Relaxed surfaces of SrBaBe4N4 (I4/mcm)

Miller indices refer to the conventional cell with roughly a = 5.6 Å, c = 16.0 Å. A slab's termination, or an adsorbate's site, needn't be the most stable one. Unless it was free, the lattice is the bulk crystal's, which may come from another functional.

A (001) slab (4 Ba, 16 Be, 16 N and 4 Sr atoms), relaxed in r2SCAN+rVV10:
40
Lattice="7.9293 0 0 0 7.9293 0 0 0 23.8135" pbc="T T F"
Ba 0 0 8.162
Ba 3.965 0 8.162
N 5.947 0.701 9.657
N 1.982 7.228 9.657
Be 4.923 2.079 9.933
Be 6.971 2.079 9.933
Be 1.982 3.007 9.916
Be 5.947 4.923 9.916
Be 0.959 5.851 9.933
Be 3.006 5.851 9.933
Be 1.982 0.95 9.974
N 0.657 1.917 9.972
N 3.308 1.917 9.972
N 4.622 6.012 9.972
N 7.272 6.012 9.972
Be 5.947 6.98 9.974
N 5.947 3.315 10.28
N 1.982 4.614 10.28
Sr 0 3.965 11.804
Sr 3.965 3.965 11.804
Sr 0 0 12.009
Sr 3.965 0 12.009
N 5.947 0.65 13.534
N 1.982 7.28 13.534
N 0.657 2.047 13.841
N 3.308 2.047 13.841
Be 1.982 3.015 13.839
Be 5.947 4.914 13.839
N 4.622 5.882 13.841
N 7.272 5.882 13.841
Be 1.982 0.958 13.897
Be 4.923 1.886 13.881
Be 6.971 1.886 13.881
Be 0.959 6.043 13.881
Be 3.006 6.043 13.881
Be 5.947 6.971 13.897
N 5.947 3.263 14.156
N 1.982 4.666 14.156
Ba 0 3.965 15.651
Ba 3.965 3.965 15.651

A (001) slab with H2O added as an adsorbate (4 Ba, 16 Be, 2 H, 16 N, 1 O and 4 Sr atoms), relaxed in r2SCAN+rVV10 with the first 22 atoms held:
43
Lattice="7.9293 0 0 0 7.9293 0 0 0 23.8135" pbc="T T F"
Ba 0 0 6.912
Ba 3.965 0 6.912
N 5.947 0.701 8.407
N 1.982 7.228 8.407
Be 1.982 0.95 8.724
N 0.657 1.917 8.722
N 3.308 1.917 8.722
Be 4.923 2.079 8.683
Be 6.971 2.079 8.683
Be 1.982 3.007 8.666
Be 5.947 4.923 8.666
Be 0.959 5.851 8.683
Be 3.006 5.851 8.683
N 4.622 6.012 8.722
N 7.272 6.012 8.722
Be 5.947 6.98 8.724
N 5.947 3.315 9.03
N 1.982 4.614 9.03
Sr 0 3.965 10.554
Sr 3.965 3.965 10.554
Sr 0 0 10.759
Sr 3.965 0 10.759
N 5.947 0.63 12.279
N 1.983 7.252 12.429
Be 1.983 2.977 12.529
N 4.625 5.845 12.528
N 7.27 5.845 12.529
N 0.658 2.013 12.599
N 3.307 2.013 12.6
Be 5.948 4.866 12.588
Be 0.952 5.975 12.551
Be 3.014 5.974 12.552
Be 5.947 6.937 12.607
Be 1.983 0.949 12.689
Be 4.923 1.868 12.667
Be 6.973 1.868 12.667
N 1.983 4.62 12.716
N 5.948 3.234 12.986
H 1.989 6.831 14.253
Ba 0.064 4.005 14.403
Ba 3.902 4.004 14.403
O 1.996 6.413 15.188
H 2.016 7.177 15.772
